Relaxed structures from a DFT study of C on In's site at the I1 stacking fault on (0001) in InN (P63mc)

They can include metastable forms and reference structures, such as a clean host or a free molecule. Learned potentials proposed many of the starting structures, and made any amorphous part.

A guest at one site (CIn107N108, charge +1), relaxed in r2SCAN:
216
Lattice="10.6427 -6.1446 0 0 12.2892 0 -1.7738 1.0241 25.7689" pbc="T T T"
In 8.868 -3.072 0.003
In 8.869 3.072 0.001
In -0.001 6.144 0
In 3.548 6.144 0.001
In 7.095 6.145 0
N 8.866 -3.071 2.177
N 0 -0.001 2.171
N 3.548 0 2.169
N 7.096 0 2.169
N 1.774 3.072 2.171
N 5.323 3.073 2.172
N 8.87 3.071 2.174
N -0.001 6.144 2.173
N 3.548 6.144 2.174
N 7.095 6.145 2.173
N 1.773 9.214 2.172
N 5.321 9.216 2.169
In 5.323 -1.025 2.852
In 8.868 -1.022 2.86
In -0.001 2.048 2.854
In 3.549 2.048 2.853
In 7.096 2.047 2.858
In 1.774 5.121 2.856
In 5.322 5.121 2.86
In 8.868 5.12 2.855
In 0 8.191 2.86
In 3.549 8.192 2.858
In 7.092 8.192 2.86
In 1.774 11.263 2.853
N 5.323 -1.026 5.029
N 8.867 -1.02 5.038
N -0.003 2.05 5.033
N 3.551 2.05 5.032
N 7.1 2.048 5.036
N 1.774 5.122 5.032
N 5.324 5.124 5.038
N 8.867 5.119 5.032
N -0.002 8.189 5.038
N 3.55 8.189 5.036
N 7.09 8.192 5.038
N 1.774 11.261 5.032
In 5.319 -3.069 5.721
In 8.863 -3.069 5.711
In 3.55 -0.002 5.704
In 7.091 0 5.721
In 1.774 3.074 5.705
In 5.327 3.075 5.711
In 8.871 3.075 5.721
In 0.001 6.141 5.722
In 3.546 6.141 5.721
In 7.099 6.145 5.722
In 1.774 9.21 5.711
In -0.002 12.287 5.705
N 5.313 -3.063 7.903
N 8.857 -3.066 7.89
N 0 0 7.885
N 3.547 0 7.884
N 7.083 0.002 7.903
N 1.774 3.071 7.885
N 5.333 3.078 7.89
N 8.877 3.081 7.903
N 0.004 6.133 7.904
N 3.544 6.133 7.903
N 7.107 6.147 7.904
N 1.774 9.203 7.89
In -0.009 2.053 8.537
In 3.556 2.053 8.537
In 1.774 11.255 8.538
In 7.086 -4.091 8.577
In 5.31 -1.018 8.592
In 8.86 -1.019 8.577
In 7.104 2.053 8.577
In 1.774 5.107 8.592
In 5.33 5.125 8.577
In 8.88 5.127 8.592
In 0 8.182 8.577
In 3.548 8.182 8.577
N -0.019 2.059 10.718
N 3.567 2.059 10.718
N 1.774 11.243 10.718
N 7.071 -4.079 10.753
N 5.277 -0.998 10.797
N 8.842 -1.012 10.753
N 7.119 2.065 10.753
N 1.774 5.068 10.797
N 5.348 5.132 10.753
N 8.914 5.146 10.797
N 0.003 8.164 10.753
N 3.545 8.163 10.753
In 8.847 -3.06 11.418
In 0.057 0.033 11.4
In 3.491 0.033 11.4
In 1.774 3.006 11.4
In 5.343 3.085 11.418
In 1.774 9.192 11.418
In 7.076 0.022 11.453
In 8.898 3.078 11.453
In -0.009 6.117 11.452
In 3.557 6.117 11.453
In 7.115 6.166 11.452
In 5.293 9.223 11.453
N 8.848 -3.061 13.59
N 5.238 -3.01 13.633
N 6.999 0.041 13.633
N 0.543 0.313 13.643
N 3.004 0.313 13.643
N 1.774 2.445 13.643
N 5.342 3.084 13.59
N 8.952 3.134 13.633
N 0.012 6.041 13.632
N 3.536 6.041 13.633
N 7.191 6.186 13.632
N 1.774 9.193 13.59
C 1.773 1.024 13.722
In 9.001 -5.067 14.332
In 3.434 -1.96 14.332
In 7.063 -2.03 14.319
In 8.869 1.024 14.314
In 5.188 1.078 14.332
In 0.019 3.954 14.332
In 3.528 3.954 14.332
In 7.127 4.115 14.319
In 1.774 7.131 14.319
In 5.321 7.168 14.314
In 0.113 10.329 14.332
N 8.895 -5.129 16.466
N 7.101 -2.052 16.474
N 3.542 -2.021 16.466
N 5.295 1.016 16.466
N 8.869 1.024 16.466
N 0.02 4.078 16.466
N 3.527 4.078 16.466
N 7.088 4.093 16.474
N 1.774 7.176 16.474
N 5.321 7.169 16.466
N 0.006 10.268 16.466
N 1.774 1.024 16.616
In 5.312 -3.064 17.163
In 8.876 -3.076 17.186
In 0.047 0.027 17.21
In 3.5 0.027 17.21
In 7.084 0.004 17.163
In 1.774 3.017 17.21
In 5.314 3.068 17.186
In 8.878 3.08 17.163
In 0.002 6.133 17.163
In 3.545 6.133 17.163
In 7.107 6.148 17.163
In 1.774 9.225 17.186
N 8.868 -3.072 19.343
N 7.095 0.004 19.327
N 5.322 3.073 19.343
N 8.872 3.071 19.327
N -0.003 6.142 19.327
N 3.55 6.142 19.327
N 7.096 6.148 19.327
N 1.774 9.216 19.343
N 5.318 9.215 19.327
N 3.566 -0.01 19.388
N 1.774 3.093 19.387
N -0.018 12.279 19.388
In 7.089 -2.045 20.032
In 1.774 1.024 20.027
In 8.869 1.024 20.031
In 7.101 4.1 20.032
In 1.774 7.162 20.032
In 5.321 7.169 20.031
In 5.327 1.023 20.056
In -0.002 4.101 20.056
In 3.549 4.101 20.055
In 8.864 7.168 20.056
In -0.003 10.237 20.055
In 3.551 10.237 20.055
N 8.863 -5.117 22.222
N 7.093 -2.047 22.201
N 1.773 1.024 22.209
N 5.327 1.027 22.222
N 8.869 1.024 22.201
N -0.006 4.1 22.222
N 3.553 4.1 22.222
N 7.097 4.098 22.202
N 1.774 7.166 22.202
N 5.321 7.169 22.201
N -0.001 10.234 22.222
N 3.548 10.234 22.222
In 5.324 -3.075 22.906
In 8.864 -3.069 22.91
In 0.001 0.001 22.899
In 3.546 0.001 22.899
In 7.099 -0.001 22.906
In 1.774 3.071 22.899
In 5.326 3.075 22.909
In 8.866 3.07 22.906
In -0.001 6.148 22.907
In 3.548 6.148 22.906
In 7.091 6.143 22.907
In 1.774 9.211 22.909
N 5.324 -3.073 25.077
N 8.867 -3.071 25.081
N 3.548 -0.001 25.074
N 7.097 -0.002 25.077
N 1.774 3.073 25.075
N 5.323 3.073 25.08
N 8.867 3.071 25.077
N 0 6.147 25.078
N 3.548 6.147 25.077
N 7.093 6.143 25.078
N 1.774 9.215 25.08
N -0.001 12.288 25.074
In 3.548 -2.048 25.763
In -1.774 1.023 25.764
In 1.774 1.024 25.761
In 5.321 1.023 25.763
In 0.001 4.097 25.764
In 3.548 4.097 25.765
In -0.001 10.24 25.765

A guest at one site (CIn107N108, charge +1), relaxed in r2SCAN:
216
Lattice="10.6427 -6.1446 0 0 12.2892 0 -1.7738 1.0241 25.7689" pbc="T T T"
N 5.322 -3.067 2.164
N 8.866 -3.069 2.159
N -0.001 0.006 2.161
N 3.546 0.006 2.165
N 7.092 0.007 2.163
N 1.772 3.076 2.162
N 5.321 3.075 2.165
N 8.864 3.077 2.158
N -0.004 6.148 2.162
N 3.548 6.148 2.16
N 7.093 6.151 2.16
N 1.772 9.221 2.164
In 7.094 -4.092 2.864
In 1.772 -1.018 2.859
In 5.32 -1.018 2.86
In 8.864 -1.021 2.859
In -0.003 2.054 2.859
In 3.546 2.054 2.861
In 7.095 2.053 2.868
In 1.773 5.125 2.856
In 5.323 5.125 2.86
In 8.867 5.126 2.855
In -0.005 8.198 2.856
In 3.548 8.198 2.858
N 7.093 -4.081 5.043
N 1.772 -1.006 5.032
N 5.317 -1.004 5.032
N 8.858 -1.011 5.034
N -0.002 2.066 5.032
N 3.546 2.066 5.034
N 7.095 2.064 5.046
N 1.772 5.136 5.03
N 5.329 5.134 5.035
N 8.87 5.14 5.029
N -0.007 8.211 5.031
N 3.551 8.211 5.033
In 8.87 -3.057 5.733
In 5.321 -3.047 5.732
In -0.001 0.019 5.725
In 3.545 0.019 5.726
In 7.087 0.014 5.737
In 1.772 3.088 5.728
In 5.317 3.088 5.734
In 8.867 3.099 5.732
In -0.007 6.159 5.714
In 3.551 6.159 5.716
In 7.101 6.159 5.736
In 1.772 9.233 5.715
N 5.321 -3.023 7.913
N 8.875 -3.05 7.912
N 0.008 0.033 7.901
N 3.536 0.033 7.902
N 7.073 0.023 7.92
N 1.772 3.097 7.903
N 5.312 3.095 7.913
N 8.866 3.122 7.914
N -0.014 6.166 7.887
N 3.558 6.166 7.888
N 7.115 6.168 7.919
N 1.772 9.241 7.891
In 7.091 -4.065 8.587
In 1.772 -1.003 8.58
In 5.29 -0.978 8.632
In 8.857 -0.997 8.59
In 0.008 2.073 8.61
In 3.537 2.074 8.61
In 7.097 2.08 8.587
In 5.331 5.148 8.59
In 1.772 5.153 8.575
In 8.898 5.166 8.632
In -0.005 8.214 8.568
In 3.549 8.214 8.568
N 1.772 5.175 10.733
N -0.01 8.217 10.736
N 3.555 8.218 10.736
N 7.078 -4.052 10.761
N 8.833 -0.99 10.769
N 5.232 -0.943 10.843
N 0.011 2.077 10.795
N 3.533 2.077 10.796
N 7.11 2.092 10.761
N 5.355 5.155 10.769
N 8.956 5.202 10.843
N 1.772 11.265 10.761
In 5.3 -3.028 11.44
In 8.86 -3.044 11.44
In 5.327 3.101 11.44
In 8.887 3.117 11.44
In -0.013 6.171 11.434
In 3.558 6.171 11.434
In 1.772 9.207 11.417
In 7.06 0.048 11.461
In 0.114 0.069 11.539
In 3.431 0.069 11.538
In 1.772 3.138 11.522
In 7.128 6.192 11.462
N 8.866 -3.06 13.617
N 5.302 -3.011 13.62
N 6.965 0.049 13.647
N 5.322 3.085 13.617
N 8.885 3.134 13.62
N 1.772 3.213 13.621
N -0.067 6.204 13.609
N 3.611 6.204 13.609
N 7.222 6.194 13.647
N 1.772 9.176 13.592
N 0.54 0.097 13.884
N 3.004 0.097 13.884
In 7.089 -2.018 14.316
In 8.804 1.059 14.308
In 0.014 4.126 14.264
In 3.53 4.127 14.264
In 7.098 4.126 14.316
In 1.772 7.122 14.289
In 5.383 7.204 14.308
In 0.05 10.18 14.346
In 3.495 10.179 14.346
In 9.022 -5.066 14.361
In 5.166 1.079 14.361
C 1.772 0.365 14.536
N 1.772 0.708 15.898
N -0.021 4.06 16.445
N 3.565 4.06 16.445
N 7.09 -2.071 16.478
N 5.295 1.003 16.493
N 8.85 0.994 16.473
N 7.098 4.073 16.478
N 1.772 7.12 16.459
N 5.337 7.138 16.473
N 8.892 7.148 16.493
N -0.001 10.169 16.488
N 3.545 10.169 16.488
In 1.772 3.046 16.98
In 3.534 -0.06 17.087
In 0.011 12.229 17.087
In 8.862 -3.085 17.177
In 7.082 -0.027 17.172
In 8.852 3.032 17.186
In 5.325 3.059 17.177
In -0.009 6.114 17.155
In 3.553 6.114 17.155
In 7.105 6.118 17.172
In 1.772 9.149 17.193
In 5.335 9.177 17.186
N 1.772 2.997 19.176
N 8.865 -3.1 19.333
N 3.519 -0.024 19.251
N 7.086 -0.027 19.333
N 5.323 3.045 19.333
N 8.867 3.044 19.344
N -0.001 6.111 19.321
N 3.546 6.111 19.321
N 7.101 6.117 19.334
N 1.772 9.18 19.344
N 5.32 9.189 19.344
N 0.025 12.265 19.251
In 7.095 -2.074 20.04
In 1.772 0.998 20.014
In 5.302 0.992 20.006
In 8.867 0.99 20.035
In 0.019 4.05 19.982
In 3.525 4.05 19.981
In 7.092 4.07 20.04
In 1.772 7.13 20.035
In 5.32 7.135 20.034
In 8.885 7.137 20.006
In 0.001 10.221 20.016
In 3.543 10.222 20.016
N 7.096 -2.067 22.202
N 1.772 1.007 22.174
N 5.31 1.001 22.174
N 8.867 1.003 22.198
N 0.011 4.07 22.156
N 3.533 4.07 22.155
N 7.091 4.077 22.202
N 1.772 7.148 22.197
N 5.319 7.147 22.197
N 8.877 7.145 22.174
N -0.001 10.229 22.182
N 3.545 10.23 22.182
In 8.877 -3.092 22.877
In 3.543 -0.017 22.896
In 7.087 -0.015 22.892
In 1.773 3.053 22.894
In 5.309 3.052 22.877
In 8.87 3.055 22.892
In -0.001 6.116 22.886
In 3.545 6.115 22.886
In 7.099 6.129 22.891
In 1.772 9.201 22.887
In 5.317 9.199 22.891
In 0.001 12.272 22.896
N 8.871 -3.079 25.049
N 5.316 3.065 25.048
N 3.544 -0.006 25.062
N 7.09 -0.005 25.06
N 1.773 3.064 25.059
N 8.869 3.065 25.061
N -0.002 6.133 25.056
N 3.547 6.132 25.056
N 7.096 6.139 25.06
N 1.773 9.21 25.057
N 5.318 9.21 25.059
N 0.001 12.282 25.061
In 7.094 -2.056 25.754
In 1.772 1.018 25.765
In 5.318 1.021 25.761
In 8.867 1.016 25.758
In -0.002 4.088 25.761
In 3.547 4.088 25.764
In 7.09 4.089 25.754
In 1.773 7.16 25.755
In 5.319 7.162 25.757
In 8.868 7.164 25.759
In -0.001 10.233 25.762
In 3.546 10.234 25.762

A guest at one site (CIn107N108, charge +1), relaxed in r2SCAN:
216
Lattice="10.6427 -6.1446 0 0 12.2892 0 -1.7738 1.0241 25.7689" pbc="T T T"
N 8.871 -3.074 2.156
N 0.004 -0.002 2.159
N 3.551 -0.002 2.162
N 7.098 0 2.164
N 1.778 3.069 2.159
N 5.325 3.071 2.162
N 8.873 3.069 2.155
N 0.004 6.144 2.158
N 3.552 6.142 2.155
N 7.097 6.141 2.158
N 1.776 9.213 2.162
N 5.322 9.214 2.164
In 1.778 -1.027 2.857
In 5.325 -1.026 2.858
In 8.875 -1.026 2.855
In 0.004 2.046 2.854
In 3.552 2.046 2.857
In 7.101 2.05 2.86
In 1.779 5.118 2.852
In 5.325 5.119 2.862
In 8.873 5.117 2.852
In 0.002 8.19 2.862
In 3.549 8.187 2.86
In 7.1 8.188 2.855
N 1.788 -1.033 5.03
N 5.334 -1.031 5.031
N 8.887 -1.029 5.03
N 0.015 2.039 5.028
N 3.562 2.04 5.03
N 7.112 2.05 5.034
N 1.789 5.109 5.026
N 5.335 5.114 5.04
N 8.887 5.113 5.026
N 0.012 8.184 5.04
N 3.555 8.178 5.034
N 7.108 8.179 5.03
In 8.883 -3.08 5.713
In 0.016 -0.009 5.722
In 3.56 -0.007 5.726
In 7.11 -0.003 5.714
In 1.789 3.063 5.722
In 5.332 3.063 5.731
In 8.885 3.072 5.735
In 0.023 6.133 5.729
In 3.556 6.13 5.735
In 7.117 6.13 5.729
In 1.788 9.212 5.731
In 5.331 9.205 5.714
N 8.889 -3.084 7.889
N 0.033 -0.008 7.898
N 3.568 -0.012 7.901
N 7.12 0 7.885
N 1.797 3.047 7.898
N 5.336 3.054 7.91
N 8.899 3.079 7.917
N 0.043 6.121 7.91
N 3.557 6.115 7.917
N 7.137 6.119 7.91
N 1.797 9.213 7.91
N 5.334 9.196 7.886
In 1.8 -1.028 8.607
In 5.349 -1.04 8.572
In 8.889 -1.032 8.566
In 0.018 2.038 8.577
In 3.564 2.028 8.607
In 7.123 2.044 8.588
In 1.798 5.072 8.63
In 5.35 5.107 8.585
In 8.923 5.124 8.63
In 0.026 8.174 8.585
In 3.565 8.17 8.588
In 7.112 8.179 8.566
N 5.368 -1.051 10.731
N 8.894 -1.029 10.734
N 7.112 8.173 10.734
N 1.805 -1.027 10.792
N -0.001 2.049 10.758
N 3.566 2.023 10.792
N 7.142 2.062 10.766
N 1.8 5.004 10.841
N 5.368 5.113 10.759
N 8.983 5.156 10.841
N 3.559 8.145 10.766
N 0.03 8.157 10.759
In 8.86 -3.067 11.414
In 7.124 -0.003 11.431
In 5.349 3.065 11.438
In 0.028 6.106 11.437
In 7.143 6.14 11.437
In 1.794 9.196 11.438
In 5.338 9.193 11.431
In 3.604 -0.033 11.518
In 0.117 0.065 11.536
In 1.775 2.938 11.536
In 8.927 3.078 11.459
In 3.571 6.091 11.459
N 8.833 -3.052 13.59
N 3.668 -0.07 13.617
N 7.179 0.027 13.607
N 5.332 3.068 13.614
N 8.975 3.159 13.644
N 3.526 6.009 13.644
N 0.044 6.098 13.618
N 7.157 6.129 13.618
N 5.34 9.131 13.607
N 1.783 9.209 13.614
N 0.355 0.42 13.881
N 1.586 2.555 13.881
In 8.841 -5.046 14.343
In 3.581 -2.049 14.261
In 7.054 -2.025 14.286
In 5.339 0.995 14.261
In 8.931 1.062 14.305
In -0.079 4.083 14.344
In 7.123 4.085 14.313
In 5.32 7.096 14.305
In 1.797 7.15 14.313
In 3.517 3.936 14.358
In 0.124 10.347 14.358
C 1.202 1.354 14.533
N 1.499 1.182 15.895
N 5.299 1.059 16.442
N 3.506 10.243 16.442
N 8.806 -5.084 16.485
N 7.052 -2.024 16.456
N 8.85 1.054 16.471
N -0.063 4.132 16.486
N 3.517 4.086 16.49
N 7.076 4.111 16.475
N 1.751 7.177 16.475
N 5.286 7.169 16.47
N -0.006 10.272 16.49
In 3.526 0.012 16.979
In -0.046 0.041 17.084
In 1.715 3.092 17.084
In 8.809 -3.038 17.191
In 7.072 0.022 17.152
In 5.312 3.083 17.174
In 8.851 3.096 17.169
In 3.518 6.148 17.169
In -0.028 6.178 17.183
In 7.052 6.152 17.183
In 1.759 9.219 17.174
In 5.291 9.226 17.152
N -0.008 0.035 19.248
N 3.482 0.038 19.174
N 1.739 3.061 19.248
N 5.292 -3.055 19.318
N 8.836 -3.054 19.342
N 7.065 0.017 19.318
N 5.298 3.089 19.33
N 8.848 3.092 19.331
N -0.025 6.159 19.341
N 3.52 6.152 19.331
N 7.07 6.158 19.341
N 1.748 9.228 19.33
In 8.853 -5.108 20.013
In 3.518 -2.007 19.98
In 7.061 -2.028 20.032
In 1.751 1.037 20.012
In 5.27 1.029 19.98
In 8.839 1.041 20.031
In -0.019 4.104 20.013
In 3.51 4.097 20.003
In 7.071 4.108 20.037
In 1.751 7.183 20.037
In 5.291 7.186 20.031
In -0.02 10.272 20.003
N 8.859 -5.114 22.179
N 3.53 -2.024 22.153
N 7.076 -2.037 22.195
N 1.759 1.032 22.171
N 5.291 1.026 22.153
N 8.849 1.034 22.195
N -0.011 4.102 22.179
N 3.522 4.1 22.171
N 7.076 4.104 22.199
N 1.757 7.181 22.199
N 5.302 7.18 22.195
N -0.016 10.261 22.171
In 5.296 -3.057 22.884
In 8.854 -3.064 22.883
In -0.014 0.011 22.893
In 3.53 0.01 22.892
In 7.069 0.014 22.884
In 1.757 3.079 22.893
In 5.298 3.074 22.876
In 8.858 3.085 22.888
In 3.531 6.147 22.888
In -0.017 6.151 22.889
In 7.081 6.156 22.889
In 1.761 9.236 22.876
N 5.312 3.073 25.048
N 1.768 9.224 25.048
N 5.31 -3.066 25.054
N 8.862 -3.068 25.053
N -0.005 0.004 25.059
N 3.54 0.004 25.058
N 7.084 0.007 25.054
N 1.768 3.074 25.059
N 8.865 3.078 25.056
N -0.007 6.147 25.057
N 3.541 6.145 25.056
N 7.089 6.15 25.057
In 8.863 -5.116 25.757
In 7.087 -2.044 25.751
In 1.768 1.027 25.762
In 5.314 1.03 25.762
In 8.862 1.029 25.754
In -0.007 4.099 25.757
In 3.543 4.099 25.759
In 7.088 4.098 25.751
In 1.768 7.174 25.751
In 5.314 7.173 25.754
In -0.005 10.244 25.759
In 3.539 10.244 25.762

A guest at one site (CIn107N108, charge +1), relaxed in r2SCAN:
216
Lattice="10.6427 -6.1446 0 0 12.2892 0 -1.7738 1.0241 25.7689" pbc="T T T"
In 5.324 -3.073 0.001
In 8.867 -3.074 0.001
In -0.001 -0.001 -0.001
In 7.096 0 -0.002
In 8.87 3.07 0.001
In 0.001 6.147 0.001
In 3.548 6.145 -0.001
In 7.094 6.147 0.001
In 1.771 9.216 0.002
N 3.548 -0.019 2.142
N 1.758 3.081 2.143
N 5.337 3.081 2.142
N 5.326 -3.071 2.184
N 8.868 -3.077 2.184
N 0 0 2.183
N 7.095 0 2.183
N 8.87 3.067 2.184
N 0.004 6.147 2.184
N 3.548 6.144 2.184
N 7.092 6.147 2.184
N 1.77 9.218 2.184
In 3.548 2.048 2.733
In 7.095 -4.097 2.875
In 1.778 -1.022 2.854
In 5.318 -1.022 2.854
In 8.873 -1.026 2.857
In 0.004 2.05 2.855
In 7.091 2.05 2.854
In 1.774 5.115 2.855
In 5.321 5.115 2.854
In 8.865 5.118 2.858
In 0 8.193 2.875
In 3.548 8.197 2.858
N 3.548 2.048 4.88
N 1.793 -1.003 5.05
N 5.303 -1.003 5.05
N 8.877 -1.029 5.035
N 0.028 2.054 5.05
N 7.068 2.054 5.05
N 1.783 5.094 5.05
N 5.313 5.094 5.05
N 8.861 5.116 5.035
N 3.548 8.202 5.035
N 7.095 -4.096 5.062
N 0 8.193 5.062
In 5.317 -3.055 5.73
In 8.886 -3.077 5.729
In 7.105 -0.006 5.706
In 3.548 0.072 5.659
In 1.836 3.036 5.659
In 5.259 3.036 5.659
In 8.852 3.068 5.73
In 0.012 6.132 5.729
In 7.083 6.132 5.729
In 3.548 6.156 5.706
In 1.779 9.234 5.729
In -0.01 12.283 5.706
N 8.967 -3.111 7.902
N 5.306 -2.969 7.902
N 7.119 -0.014 7.869
N 3.548 0.629 7.896
N 2.318 2.758 7.896
N 4.777 2.758 7.896
N 8.771 3.034 7.902
N 0.082 6.079 7.902
N 7.013 6.079 7.902
N 3.548 6.172 7.869
N 1.79 9.321 7.902
N -0.024 12.275 7.869
C 3.548 2.048 7.989
In 7.095 -4.096 8.572
In 8.901 -1.042 8.588
In 1.796 -0.883 8.592
In 5.3 -0.884 8.592
In 0.133 1.997 8.592
In 6.963 1.997 8.592
In 1.885 5.031 8.592
In 5.211 5.032 8.592
In 8.837 5.102 8.589
In 0 8.193 8.572
In 3.548 8.229 8.588
N 7.095 -4.096 10.725
N 1.798 -1.005 10.728
N 5.298 -1.005 10.728
N 8.861 -1.02 10.741
N 0.028 2.059 10.728
N 7.067 2.059 10.728
N 1.778 5.09 10.728
N 5.317 5.091 10.728
N 8.877 5.125 10.741
N 0 8.193 10.725
N 3.548 8.184 10.741
N 3.548 2.048 10.83
In 5.319 -3.061 11.428
In 8.88 -3.075 11.428
In 0.01 0.006 11.448
In 7.086 0.006 11.448
In 8.858 3.069 11.428
In 0.008 6.136 11.428
In 3.548 6.133 11.448
In 7.087 6.137 11.428
In 1.777 9.228 11.428
In 3.548 0.063 11.472
In 1.828 3.041 11.472
In 5.267 3.041 11.472
N 5.322 -3.073 13.598
N 8.868 -3.072 13.598
N 0.005 0.003 13.611
N 7.09 0.003 13.611
N 8.87 3.072 13.598
N 0 6.145 13.598
N 3.547 6.139 13.611
N 7.096 6.146 13.598
N 1.773 9.216 13.598
N 3.547 -0.017 13.656
N 1.759 3.081 13.656
N 5.336 3.081 13.656
In 8.868 -5.118 14.311
In 7.094 -2.05 14.31
In 1.78 1.028 14.332
In 5.315 1.028 14.331
In 8.87 1.026 14.31
In -0.009 4.101 14.325
In 3.547 4.089 14.332
In 7.104 4.101 14.324
In 1.771 7.168 14.311
In 5.323 7.168 14.31
In 0.001 10.239 14.31
In 3.548 10.231 14.324
N 8.868 -5.12 16.48
N 7.094 -2.05 16.479
N 1.771 1.023 16.501
N 5.323 1.023 16.5
N 8.87 1.025 16.479
N -0.008 4.1 16.494
N 3.547 4.099 16.501
N 7.102 4.1 16.493
N 1.772 7.168 16.48
N 5.322 7.168 16.479
N 0 10.24 16.479
N 3.547 10.232 16.493
In 8.866 -3.073 17.183
In 3.547 -0.005 17.181
In 7.098 -0.002 17.18
In 1.77 3.074 17.182
In 5.325 3.074 17.181
In 8.872 3.072 17.182
In -0.001 6.147 17.183
In 3.548 6.148 17.182
In 7.096 6.147 17.181
In 1.772 9.215 17.181
In 5.323 9.215 17.182
In -0.003 12.287 17.182
N 5.323 -3.073 19.353
N 8.867 -3.073 19.354
N 3.548 -0.002 19.355
N 7.098 -0.002 19.351
N 1.772 3.073 19.356
N 5.323 3.073 19.355
N 8.87 3.071 19.353
N 0 6.146 19.354
N 3.548 6.148 19.354
N 7.095 6.146 19.352
N 1.772 9.217 19.352
N -0.003 12.287 19.354
In 7.094 -2.048 20.045
In 1.773 1.023 20.04
In 5.323 1.023 20.038
In 8.868 1.024 20.045
In -0.002 4.097 20.043
In 3.548 4.097 20.04
In 7.097 4.098 20.042
In 1.774 7.17 20.044
In 5.323 7.169 20.045
In 8.867 7.168 20.044
In 0 10.239 20.045
In 3.547 10.238 20.042
N 7.093 -2.047 22.219
N 1.773 1.022 22.218
N 5.325 1.022 22.214
N 8.866 1.025 22.219
N -0.003 4.098 22.219
N 3.549 4.098 22.218
N 7.098 4.098 22.217
N 1.774 7.172 22.217
N 5.324 7.169 22.219
N 8.866 7.167 22.217
N 0 10.238 22.219
N 3.547 10.237 22.217
In 5.321 -3.072 22.907
In 8.865 -3.074 22.9
In 3.552 -0.003 22.896
In 7.096 0 22.909
In 1.774 3.072 22.897
In 5.326 3.07 22.896
In 8.869 3.072 22.907
In 0 6.149 22.9
In 3.548 6.148 22.899
In 7.094 6.143 22.91
In 1.774 9.218 22.91
In -0.003 12.287 22.899
N 5.321 -3.072 25.085
N 8.861 -3.077 25.076
N 3.556 -0.005 25.074
N 7.097 -0.001 25.089
N 1.774 3.072 25.079
N 5.33 3.068 25.074
N 8.869 3.072 25.085
N 7.093 6.143 25.089
N 0 6.154 25.076
N 3.548 6.154 25.076
N 1.774 9.219 25.089
N -0.008 12.284 25.076
In 1.774 1.012 25.735
In -0.01 4.102 25.736
In 3.558 4.102 25.735
